Relaxed crystal structures

KTaWO6 (Ima2), relaxed in r2SCAN:
{"group": "Ima2", "cell": {"a": 7.33, "b": 10.116, "c": 7.62}, "sites": [["K", "4b", 0.25, 0.165, 0], ["Ta", "4a", 0, 0, 0.375], ["W", "4b", 0.25, 0.7587, 0.6553], ["O", "4b", 0.25, 0.0695, 0.361], ["O", "4b", 0.25, 0.6773, 0.3698], ["O", "8c", 0.069, 0.6298, 1.0509], ["O", "8c", 0.0692, 0.6293, 0.6851]]}

CsTaWO6 (Ima2), relaxed in r2SCAN:
{"group": "Ima2", "cell": {"a": 7.355, "b": 10.289, "c": 7.449}, "sites": [["Cs", "4b", 0.25, 0.1302, 0.878], ["Ta", "4a", 0, 0, 0.3593], ["W", "4b", 0.25, 0.7593, 0.6394], ["O", "4b", 0.25, 0.0648, 0.358], ["O", "4b", 0.25, 0.6844, 0.3659], ["O", "8c", 0.0694, 0.6271, 0.049], ["O", "8c", 0.0691, 0.6297, 0.6753]]}

CsErW2O8 (C2/c), relaxed in r2SCAN:
{"group": "C2/c", "cell": {"a": 10.741, "b": 10.502, "c": 7.571, "beta": 130.37}, "sites": [["Cs", "4e", 0, 0.1957, 0.25], ["Er", "4e", 0, 0.7736, 0.25], ["W", "8f", 0.1936, 0.497, 0.7264], ["O", "8f", 0.0207, 0.3917, 0.9647], ["O", "8f", 0.1351, 0.0831, 0.7049], ["O", "8f", 0.1854, 0.4327, 0.4325], ["O", "8f", 0.2197, 0.1555, 0.1256]]}

KTaWO6 (R3m), relaxed in r2SCAN:
{"group": "R3m", "cell": {"a": 5.528, "c": 13.583}, "sites": [["K", "3a", 0, 0, 0], ["Ta", "3a", 0, 0, 0.2434], ["W", "3a", 0, 0, 0.7454], ["O", "9b", 0.1639, 0.8361, 0.8381], ["O", "9b", 0.1694, 0.8306, 0.3417]]}
